Relaxed structures from a DFT study of CH2N adsorbed on Si-terminated Mo3Si(110)

They can include metastable forms and reference structures, such as a clean host or a free molecule. Learned potentials proposed many of the starting structures, and made any amorphous part.

A slab (CH2Mo48NSi24), relaxed in rev-vdW-DF2 with the first 32 atoms held:
76
Lattice="11.9807 0 0 -3.9936 11.2955 0 0 0 22.5" pbc="T T F"
Si 5.99 0 6
Si 9.984 1.412 6
Si 1.997 2.824 6
Si 5.99 4.236 6
Si -1.997 5.648 6
Si 1.997 7.06 6
Si 5.99 8.472 6
Si -1.997 9.884 6
Mo 0.499 0.706 6.865
Mo 3.494 0.706 6.865
Mo -0.499 3.53 6.865
Mo 8.486 3.53 6.865
Mo 4.493 6.354 6.865
Mo 7.488 6.354 6.865
Mo 0.499 9.178 6.865
Mo 3.494 9.178 6.865
Mo 7.987 0.706 7.729
Mo 5.99 2.118 7.729
Mo 3.994 3.53 7.729
Mo 1.997 4.942 7.729
Mo 0 6.354 7.729
Mo -1.997 7.766 7.729
Mo 7.987 9.178 7.729
Mo 5.99 10.589 7.729
Mo 1.498 2.118 8.594
Mo 10.483 2.118 8.594
Mo 6.489 4.942 8.594
Mo 9.485 4.942 8.594
Mo 2.496 7.766 8.594
Mo 5.491 7.766 8.594
Mo -1.498 10.589 8.594
Mo 1.498 10.589 8.594
Si 0.003 0.003 9.442
Si 3.985 1.392 9.443
Si 8.001 2.831 9.439
Si 0 4.228 9.427
Si 3.994 5.66 9.425
Si 7.977 7.053 9.433
Si 0.009 8.495 9.448
Si 3.987 9.868 9.435
Mo 9.45 0.601 10.335
Mo 6.571 0.762 10.315
Mo 5.425 3.435 10.31
Mo 2.552 3.614 10.315
Mo 1.436 6.277 10.32
Mo -1.436 6.446 10.314
Mo -2.576 9.115 10.317
Mo 6.539 9.261 10.327
Mo 9.998 3.585 11.143
Mo 5.971 6.328 11.126
Mo 1.982 0.698 11.176
Mo -0.003 2.126 11.164
Mo 7.981 4.95 11.153
Mo 3.985 7.77 11.152
Mo 2.003 9.192 11.185
Mo 0.004 10.599 11.168
Mo 4.453 2.051 12.106
Mo 7.514 2.226 12.067
Mo 0.453 4.889 12.105
Mo 3.532 5.008 12.104
Mo 8.42 7.69 12.088
Mo -0.465 7.842 12.115
Mo 4.55 10.505 12.219
Mo 7.533 10.718 12.228
Si 6.073 0.072 12.704
Si 9.902 1.546 12.683
Si 2.041 2.89 12.686
Si 5.922 4.185 12.684
Si -1.952 5.744 12.69
Si 1.95 7.004 12.691
Si 6.032 8.406 12.666
Si -2.055 9.812 12.702
N 9.944 0.064 13.652
C 7.008 10.877 14.412
H 11.62 0.331 14.923
H 6.846 9.944 14.956

A slab (CH2Mo48NSi24), relaxed in rev-vdW-DF2 with the first 32 atoms held:
76
Lattice="11.9807 0 0 -3.9936 11.2955 0 0 0 22.5" pbc="T T F"
Si 5.99 0 6
Si 9.984 1.412 6
Si 1.997 2.824 6
Si 5.99 4.236 6
Si -1.997 5.648 6
Si 1.997 7.06 6
Si 5.99 8.472 6
Si -1.997 9.884 6
Mo 0.499 0.706 6.865
Mo 3.494 0.706 6.865
Mo -0.499 3.53 6.865
Mo 8.486 3.53 6.865
Mo 4.493 6.354 6.865
Mo 7.488 6.354 6.865
Mo 0.499 9.178 6.865
Mo 3.494 9.178 6.865
Mo 7.987 0.706 7.729
Mo 5.99 2.118 7.729
Mo 3.994 3.53 7.729
Mo 1.997 4.942 7.729
Mo 0 6.354 7.729
Mo -1.997 7.766 7.729
Mo 7.987 9.178 7.729
Mo 5.99 10.589 7.729
Mo 1.498 2.118 8.594
Mo 10.483 2.118 8.594
Mo 6.489 4.942 8.594
Mo 9.485 4.942 8.594
Mo 2.496 7.766 8.594
Mo 5.491 7.766 8.594
Mo -1.498 10.589 8.594
Mo 1.498 10.589 8.594
Si -0.002 0.004 9.448
Si 3.982 1.394 9.443
Si 7.998 2.829 9.436
Si 0.001 4.224 9.427
Si 3.995 5.655 9.431
Si 7.975 7.046 9.439
Si 0.006 8.493 9.446
Si 3.988 9.874 9.451
Mo 9.445 0.61 10.324
Mo 6.561 0.778 10.313
Mo 5.431 3.44 10.318
Mo 2.558 3.61 10.321
Mo 1.44 6.271 10.315
Mo -1.431 6.447 10.31
Mo -2.581 9.125 10.317
Mo 6.533 9.257 10.321
Mo 10.004 3.552 11.128
Mo 2 0.695 11.184
Mo 0.011 2.105 11.164
Mo 7.99 4.93 11.153
Mo 5.973 6.301 11.152
Mo 3.993 7.749 11.159
Mo 2.008 9.18 11.177
Mo 0 10.588 11.171
Mo 4.454 2.036 12.11
Mo 7.549 2.187 12.095
Mo 0.459 4.878 12.101
Mo 3.546 4.996 12.108
Mo 8.455 7.669 12.069
Mo -0.462 7.831 12.109
Mo 4.48 10.5 12.182
Mo 7.498 10.729 12.294
Si 6.067 0.053 12.701
Si 9.932 1.472 12.66
Si 2.05 2.884 12.692
Si 5.949 4.137 12.695
Si -1.939 5.701 12.683
Si 1.954 6.994 12.687
Si 6.077 8.376 12.672
Si -2.077 9.807 12.708
N 5.835 9.863 13.639
C 6.83 10.41 14.447
H 10.546 0.018 15
H 7.452 9.697 14.998

A slab (CH2Mo48NSi24), relaxed in rev-vdW-DF2 with the first 32 atoms held:
76
Lattice="11.9807 0 0 -3.9936 11.2955 0 0 0 22.5" pbc="T T F"
Si 5.99 0 6
Si 9.984 1.412 6
Si 1.997 2.824 6
Si 5.99 4.236 6
Si -1.997 5.648 6
Si 1.997 7.06 6
Si 5.99 8.472 6
Si -1.997 9.884 6
Mo 0.499 0.706 6.865
Mo 3.494 0.706 6.865
Mo -0.499 3.53 6.865
Mo 8.486 3.53 6.865
Mo 4.493 6.354 6.865
Mo 7.488 6.354 6.865
Mo 0.499 9.178 6.865
Mo 3.494 9.178 6.865
Mo 7.987 0.706 7.729
Mo 5.99 2.118 7.729
Mo 3.994 3.53 7.729
Mo 1.997 4.942 7.729
Mo 0 6.354 7.729
Mo -1.997 7.766 7.729
Mo 7.987 9.178 7.729
Mo 5.99 10.589 7.729
Mo 1.498 2.118 8.594
Mo 10.483 2.118 8.594
Mo 6.489 4.942 8.594
Mo 9.485 4.942 8.594
Mo 2.496 7.766 8.594
Mo 5.491 7.766 8.594
Mo -1.498 10.589 8.594
Mo 1.498 10.589 8.594
Si 0 0.019 9.442
Si 3.989 1.397 9.436
Si 7.993 2.835 9.437
Si -0.013 4.22 9.44
Si 4.005 5.66 9.439
Si 7.984 7.042 9.426
Si 0.003 8.473 9.42
Si 3.983 9.871 9.441
Mo 9.419 0.626 10.319
Mo 6.544 0.795 10.322
Mo 5.426 3.445 10.323
Mo 2.555 3.613 10.32
Mo 1.444 6.273 10.309
Mo -1.438 6.418 10.349
Mo -2.556 9.126 10.312
Mo 6.548 9.247 10.321
Mo 7.981 4.934 11.138
Mo 2.01 0.728 11.165
Mo -0.002 2.119 11.164
Mo 9.965 3.51 11.178
Mo 5.979 6.35 11.17
Mo 3.988 7.769 11.162
Mo 1.995 9.187 11.165
Mo -0.021 10.597 11.167
Mo 8.446 7.684 12.03
Mo -0.426 7.925 12.046
Mo 4.444 2.062 12.114
Mo 7.528 2.183 12.117
Mo 0.445 4.871 12.088
Mo 3.527 5.014 12.104
Mo 4.45 10.525 12.105
Mo 7.528 10.671 12.103
Si 6.029 0.068 12.688
Si 9.931 1.336 12.7
Si 2.038 2.907 12.693
Si 5.944 4.179 12.691
Si 1.922 7.006 12.692
Si 6.042 8.528 12.693
Si -1.97 5.616 12.76
Si -2.128 9.846 12.807
N -1.897 8.186 13.497
C -2.256 6.989 14.257
H 8.715 7.037 14.711
H -1.526 6.769 15.055

A slab (CH2Mo48NSi24), relaxed in rev-vdW-DF2 with the first 32 atoms held:
76
Lattice="11.9807 0 0 -3.9936 11.2955 0 0 0 22.5" pbc="T T F"
Si 5.99 0 6
Si 9.984 1.412 6
Si 1.997 2.824 6
Si 5.99 4.236 6
Si -1.997 5.648 6
Si 1.997 7.06 6
Si 5.99 8.472 6
Si -1.997 9.884 6
Mo 0.499 0.706 6.865
Mo 3.494 0.706 6.865
Mo -0.499 3.53 6.865
Mo 8.486 3.53 6.865
Mo 4.493 6.354 6.865
Mo 7.488 6.354 6.865
Mo 0.499 9.178 6.865
Mo 3.494 9.178 6.865
Mo 7.987 0.706 7.729
Mo 5.99 2.118 7.729
Mo 3.994 3.53 7.729
Mo 1.997 4.942 7.729
Mo 0 6.354 7.729
Mo -1.997 7.766 7.729
Mo 7.987 9.178 7.729
Mo 5.99 10.589 7.729
Mo 1.498 2.118 8.594
Mo 10.483 2.118 8.594
Mo 6.489 4.942 8.594
Mo 9.485 4.942 8.594
Mo 2.496 7.766 8.594
Mo 5.491 7.766 8.594
Mo -1.498 10.589 8.594
Mo 1.498 10.589 8.594
Si 0.001 0.007 9.443
Si 3.994 1.401 9.429
Si 7.996 2.834 9.436
Si -0.006 4.221 9.434
Si 4.002 5.66 9.432
Si 7.987 7.055 9.437
Si 0.007 8.49 9.447
Si 3.982 9.872 9.44
Mo 9.438 0.615 10.324
Mo 6.547 0.788 10.32
Mo 5.433 3.443 10.32
Mo 2.559 3.62 10.318
Mo 1.439 6.271 10.316
Mo -1.43 6.435 10.31
Mo 6.534 9.259 10.311
Mo -2.557 9.118 10.354
Mo 2.018 0.729 11.115
Mo 0.01 2.122 11.156
Mo 9.984 3.528 11.16
Mo 7.984 4.932 11.153
Mo 5.979 6.343 11.154
Mo 3.994 7.758 11.16
Mo 1.998 9.174 11.167
Mo 0.011 10.602 11.175
Mo 8.4 7.641 12.035
Mo 4.451 2.053 12.111
Mo 7.543 2.185 12.102
Mo 0.457 4.878 12.101
Mo 3.542 5.006 12.104
Mo -0.46 7.81 12.123
Mo 4.457 10.509 12.107
Mo 7.573 10.737 12.12
Si 6.055 0.064 12.693
Si 9.943 1.353 12.705
Si 2.046 2.878 12.685
Si 5.945 4.167 12.689
Si -1.951 5.705 12.681
Si 1.952 6.996 12.691
Si 6.051 8.544 12.691
Si -1.958 9.814 12.733
N -3.157 10.518 13.88
C -3.167 10.832 15.122
H 7.917 11.282 15.567
H -2.294 10.662 15.766
